Relaxed surfaces of Zr6AlC4 (Cmcm)

Miller indices refer to the conventional cell with roughly a = 3.4 Å, b = 11.3 Å, c = 17.8 Å. A slab's termination, or an adsorbate's site, needn't be the most stable one. Unless it was free, the lattice is the bulk crystal's, which may come from another functional.

A (001) slab (2 Al, 8 C and 12 Zr atoms), relaxed in RPBE with the first 17 atoms held:
22
Lattice="3.405 0 0 1.7025 5.6615 0 0 0 31.0403" pbc="T T F"
Zr 3.405 5.258 6.248
C 3.405 0.937 6.736
Zr 1.702 2.517 7.552
C 3.405 4.084 8.124
Zr 1.702 5.624 8.911
C 1.702 1.572 9.594
Zr 3.405 3.106 10.276
C 1.702 4.651 11.066
Zr 1.702 0.42 11.528
Al 3.405 1.817 13.356
Zr 1.702 4.034 13.356
Zr 1.702 0.42 15.184
C 1.702 4.651 15.646
Zr 3.405 3.106 16.436
C 1.702 1.572 17.118
Zr 0 0 17.823
C 3.405 4.089 18.528
Zr 1.702 2.542 19.192
C 3.405 1.014 19.966
Zr 3.405 5.204 20.482
Zr 3.405 1.604 22.094
Al 1.702 3.913 22.45

A (001) slab with N added as an adsorbate (4 Al, 16 C, 1 N and 24 Zr atoms), relaxed in RPBE with the first 34 atoms held:
45
Lattice="1.7025 5.6615 0 -6.8099 0 0 0 0 31.0403" pbc="T T F"
Zr -3.405 5.258 6.248
Zr 0 5.258 6.248
C -3.405 0.937 6.736
C 0 0.937 6.736
Zr -5.107 2.517 7.552
Zr -1.702 2.517 7.552
C -3.405 4.084 8.124
C 0 4.084 8.124
Zr -5.107 5.624 8.911
Zr -1.702 5.624 8.911
C -5.107 1.572 9.594
C -1.702 1.572 9.594
Zr -3.405 3.106 10.276
Zr 0 3.106 10.276
C -5.107 4.651 11.066
C -1.702 4.651 11.066
Zr -5.107 0.42 11.528
Zr -1.702 0.42 11.528
Al -3.405 1.817 13.356
Al 0 1.817 13.356
Zr -5.107 4.034 13.356
Zr -1.702 4.034 13.356
Zr -5.107 0.42 15.184
Zr -1.702 0.42 15.184
C -5.107 4.651 15.646
C -1.702 4.651 15.646
Zr -3.405 3.106 16.436
Zr 0 3.106 16.436
C -5.107 1.572 17.118
C -1.702 1.572 17.118
Zr -3.405 0 17.823
Zr 0 0 17.823
C -3.405 4.089 18.528
C 0 4.089 18.528
Zr -1.7 2.548 19.197
Zr -5.109 2.55 19.188
C -3.411 1.01 19.988
C 0.007 1.012 19.993
Zr -3.402 5.207 20.456
Zr -0.001 5.22 20.464
Zr -3.426 1.592 22.217
Zr 0.027 1.608 22.216
Al -1.7 3.909 22.362
Al -5.112 4.03 22.426
N -5.105 2.271 23.118

A (001) slab with N added as an adsorbate (4 Al, 16 C, 1 N and 24 Zr atoms), relaxed in RPBE with the first 32 atoms held:
45
Lattice="1.7025 5.6615 0 -6.8099 0 0 0 0 31.0403" pbc="T T F"
Al -5.107 3.915 6.095
Al -1.702 3.915 6.095
Zr -3.405 1.603 6.439
Zr 0 1.603 6.439
Zr -3.405 5.212 8.057
Zr 0 5.212 8.057
C -3.405 1.022 8.569
C 0 1.022 8.569
Zr -5.107 2.555 9.33
Zr -1.702 2.555 9.33
C -3.405 4.089 10.012
C 0 4.089 10.012
Zr -3.405 0 10.717
Zr 0 0 10.717
C -5.107 1.572 11.422
C -1.702 1.572 11.422
Zr -3.405 3.106 12.104
Zr 0 3.106 12.104
C -5.107 4.651 12.894
C -1.702 4.651 12.894
Zr -5.107 0.42 13.356
Zr -1.702 0.42 13.356
Al -3.405 1.817 15.184
Al 0 1.817 15.184
Zr -5.107 4.034 15.184
Zr -1.702 4.034 15.184
Zr -5.107 0.42 17.012
Zr -1.702 0.42 17.012
C -5.107 4.651 17.474
C -1.702 4.651 17.474
Zr -3.405 3.106 18.264
Zr 0 3.106 18.264
C -1.704 1.571 18.909
C -5.113 1.566 18.954
Zr -1.691 5.657 19.6
Zr 1.687 5.642 19.697
C -3.411 4.08 20.378
C 0.006 4.089 20.388
Zr -5.114 2.472 20.977
Zr -1.693 2.619 21.201
C -3.417 0.978 21.729
C 0.035 0.966 21.804
Zr -3.266 5.2 22.32
Zr -0.145 5.204 22.329
N -1.697 3.975 22.923

A (001) slab with O added as an adsorbate (6 Al, 24 C, 1 O and 36 Zr atoms), relaxed in RPBE with the first 33 atoms held:
67
Lattice="5.1074 5.6615 0 -5.1074 5.6615 0 0 0 31.0403" pbc="T T F"
Al -1.702 3.907 6.094
Al 1.702 3.907 6.094
Al 0 9.569 6.094
Zr 0 1.596 6.444
Zr -1.702 7.257 6.444
Zr 1.702 7.257 6.444
Zr -3.405 5.204 8.058
Zr 0 5.204 8.058
Zr 3.405 5.204 8.058
C 0 1.015 8.573
C -1.702 6.676 8.573
C 1.702 6.676 8.573
Zr -1.702 2.541 9.349
Zr 1.702 2.541 9.349
Zr 0 8.203 9.349
C -3.405 4.089 10.012
C 0 4.089 10.012
C 3.405 4.089 10.012
Zr 0 0 10.717
Zr -1.702 5.661 10.717
Zr 1.702 5.661 10.717
C -3.405 7.234 11.422
C 0 7.234 11.422
C 3.405 7.234 11.422
Zr 0 3.106 12.104
Zr -1.702 8.768 12.104
Zr 1.702 8.768 12.104
C -1.702 4.651 12.894
C 1.702 4.651 12.894
C 0 10.312 12.894
Zr -3.405 6.082 13.356
Zr 0 6.082 13.356
Zr 3.405 6.082 13.356
Al 0.004 1.807 15.195
Zr -1.704 4.025 15.183
Zr 1.702 4.027 15.179
Al -1.707 7.468 15.195
Al 1.702 7.47 15.199
Zr 0.001 9.686 15.183
Zr -3.405 6.068 17.013
Zr -0.01 6.062 16.996
Zr 3.414 6.062 16.996
C -1.703 4.637 17.489
C 1.702 4.629 17.466
C 0.001 10.299 17.489
Zr 1.702 8.765 18.241
Zr 0.011 3.09 18.259
Zr -1.714 8.751 18.259
C -3.405 7.221 18.954
C -0.006 7.215 18.955
C 3.411 7.215 18.955
Zr 1.702 5.627 19.581
Zr -1.714 5.617 19.653
Zr 0.012 11.278 19.653
C -3.405 4.078 20.431
C 0.005 4.066 20.39
C 3.4 4.066 20.39
Zr -1.706 2.48 20.973
Zr 0.003 8.141 20.973
Zr 1.702 2.561 21.084
C 1.702 6.621 21.727
C 0.036 0.94 21.831
C -1.739 6.601 21.831
Zr 0.131 5.166 22.291
Zr 3.274 5.166 22.291
Zr -3.405 5.288 22.32
O 1.702 4.001 23.005

A (001) slab with CO added as an adsorbate (6 Al, 25 C, 1 O and 36 Zr atoms), relaxed in RPBE with the first 33 atoms held:
68
Lattice="5.1074 5.6615 0 -5.1074 5.6615 0 0 0 31.0403" pbc="T T F"
Al -1.702 3.907 6.094
Al 1.702 3.907 6.094
Al 0 9.569 6.094
Zr 0 1.596 6.444
Zr -1.702 7.257 6.444
Zr 1.702 7.257 6.444
Zr -3.405 5.204 8.058
Zr 0 5.204 8.058
Zr 3.405 5.204 8.058
C 0 1.015 8.573
C -1.702 6.676 8.573
C 1.702 6.676 8.573
Zr -1.702 2.541 9.349
Zr 1.702 2.541 9.349
Zr 0 8.203 9.349
C -3.405 4.089 10.012
C 0 4.089 10.012
C 3.405 4.089 10.012
Zr 0 0 10.717
Zr -1.702 5.661 10.717
Zr 1.702 5.661 10.717
C -3.405 7.234 11.422
C 0 7.234 11.422
C 3.405 7.234 11.422
Zr 0 3.106 12.104
Zr -1.702 8.768 12.104
Zr 1.702 8.768 12.104
C -1.702 4.651 12.894
C 1.702 4.651 12.894
C 0 10.312 12.894
Zr -3.405 6.082 13.356
Zr 0 6.082 13.356
Zr 3.405 6.082 13.356
Al 0.004 1.805 15.194
Zr -1.701 4.027 15.184
Zr 1.706 4.028 15.18
Al -1.707 7.465 15.198
Al 1.701 7.473 15.198
Zr -0.005 9.689 15.185
Zr -3.405 6.067 17.017
Zr -0.005 6.064 17
Zr 3.409 6.065 17
C -1.708 4.636 17.486
C 1.701 4.637 17.475
C 0.001 10.292 17.489
Zr 1.7 8.763 18.243
Zr 0.002 3.097 18.256
Zr -1.707 8.759 18.25
C -3.414 7.231 18.95
C -0.005 7.214 18.954
C 3.405 7.213 18.955
Zr 1.707 5.629 19.6
Zr -1.7 5.605 19.657
Zr -0.005 11.266 19.653
C -3.406 4.079 20.437
C 0.003 4.063 20.384
C 3.404 4.06 20.415
Zr -1.712 2.485 20.973
Zr 1.692 2.542 21.007
Zr 0.004 8.14 20.971
C 1.706 6.661 21.725
C 0.031 0.929 21.81
C -1.775 6.617 21.799
Zr 0.099 5.226 22.312
Zr 3.312 5.238 22.328
Zr -3.404 5.298 22.318
C 1.585 4.162 23.508
O 2.657 3.86 24.085

A (001) slab with CO added as an adsorbate (6 Al, 25 C, 1 O and 36 Zr atoms), relaxed in RPBE with the first 33 atoms held:
68
Lattice="5.1074 5.6615 0 -5.1074 5.6615 0 0 0 31.0403" pbc="T T F"
Zr -3.405 5.258 6.243
Zr 0 5.258 6.243
Zr 3.405 5.258 6.243
C 0 0.937 6.731
C -1.702 6.598 6.731
C 1.702 6.598 6.731
Zr -1.702 2.519 7.545
Zr 1.702 2.519 7.545
Zr 0 8.18 7.545
C -3.405 4.085 8.119
C 0 4.085 8.119
C 3.405 4.085 8.119
Zr -1.702 5.625 8.907
Zr 1.702 5.625 8.907
Zr 0 11.287 8.907
C -3.405 7.235 9.575
C 0 7.235 9.575
C 3.405 7.235 9.575
Zr 0 3.106 10.276
Zr -1.702 8.768 10.276
Zr 1.702 8.768 10.276
C -1.702 4.651 11.066
C 1.702 4.651 11.066
C 0 10.312 11.066
Zr -3.405 6.082 11.528
Zr 0 6.082 11.528
Zr 3.405 6.082 11.528
Al 0 1.817 13.356
Zr -1.702 4.034 13.356
Zr 1.702 4.034 13.356
Al -1.702 7.479 13.356
Al 1.702 7.479 13.356
Zr 0 9.695 13.356
Zr -3.402 6.083 15.185
Zr 0 6.082 15.191
Zr 3.402 6.083 15.185
C -1.705 4.65 15.641
C 1.705 4.65 15.641
C 0 10.315 15.651
Zr 0 3.11 16.427
Zr -1.693 8.776 16.433
Zr 1.693 8.776 16.433
C -3.399 7.237 17.115
C 0 7.235 17.126
C 3.399 7.237 17.115
Zr 0 0.008 17.826
Zr -1.703 5.652 17.838
Zr 1.703 5.652 17.838
C -3.417 4.1 18.54
C 0 4.067 18.494
C 3.417 4.1 18.54
Zr -1.73 2.561 19.179
Zr 1.73 2.561 19.179
Zr 0 8.197 19.217
C 0 1.106 20.017
C -1.693 6.648 19.979
C 1.693 6.648 19.979
Zr 0 5.099 20.497
Zr -3.457 5.27 20.484
Zr 3.457 5.27 20.484
Zr 0 2.141 22.1
Zr -1.628 7.093 22.139
Zr 1.628 7.093 22.139
Al 0 9.41 22.362
Al -2.143 3.904 22.526
Al 2.143 3.904 22.526
C 0 4.229 22.731
O 0 5.656 22.794

A (001) slab with CO added as an adsorbate (6 Al, 25 C, 1 O and 36 Zr atoms), relaxed in RPBE with the first 33 atoms held:
68
Lattice="5.1074 5.6615 0 -5.1074 5.6615 0 0 0 31.0403" pbc="T T F"
Zr -3.405 5.258 6.243
Zr 0 5.258 6.243
Zr 3.405 5.258 6.243
C 0 0.937 6.731
C -1.702 6.598 6.731
C 1.702 6.598 6.731
Zr -1.702 2.519 7.545
Zr 1.702 2.519 7.545
Zr 0 8.18 7.545
C -3.405 4.085 8.119
C 0 4.085 8.119
C 3.405 4.085 8.119
Zr -1.702 5.625 8.907
Zr 1.702 5.625 8.907
Zr 0 11.287 8.907
C -3.405 7.235 9.575
C 0 7.235 9.575
C 3.405 7.235 9.575
Zr 0 3.106 10.276
Zr -1.702 8.768 10.276
Zr 1.702 8.768 10.276
C -1.702 4.651 11.066
C 1.702 4.651 11.066
C 0 10.312 11.066
Zr -3.405 6.082 11.528
Zr 0 6.082 11.528
Zr 3.405 6.082 11.528
Al 0 1.817 13.356
Zr -1.702 4.034 13.356
Zr 1.702 4.034 13.356
Al -1.702 7.479 13.356
Al 1.702 7.479 13.356
Zr 0 9.695 13.356
Zr -3.407 6.084 15.187
Zr 0.001 6.083 15.186
Zr 3.407 6.082 15.189
C -1.703 4.655 15.645
C 1.704 4.652 15.643
C 0 10.312 15.648
Zr 0.001 3.109 16.421
Zr -1.701 8.775 16.431
Zr 1.698 8.775 16.43
C -3.404 7.239 17.122
C -0.001 7.239 17.12
C 3.403 7.24 17.124
Zr -5.104 5.658 17.842
Zr -1.709 5.662 17.827
Zr 1.709 5.658 17.832
C -3.403 4.095 18.543
C -0.003 4.071 18.49
C 3.402 4.091 18.548
Zr -1.701 2.551 19.177
Zr 1.695 2.558 19.193
Zr -0.003 8.219 19.195
C -0.001 1.026 19.985
C -1.69 6.686 20.003
C 1.701 6.671 19.991
Zr -0.006 5.223 20.442
Zr -3.389 5.227 20.498
Zr 3.409 5.22 20.502
Zr -0.004 1.575 22.142
Zr -1.644 7.23 22.249
Zr 1.686 7.279 22.197
Al 0.037 9.631 22.474
Al 1.521 4.03 22.568
Al -1.56 4.026 22.68
C 0.154 5.828 22.812
O -1.021 5.629 23.646
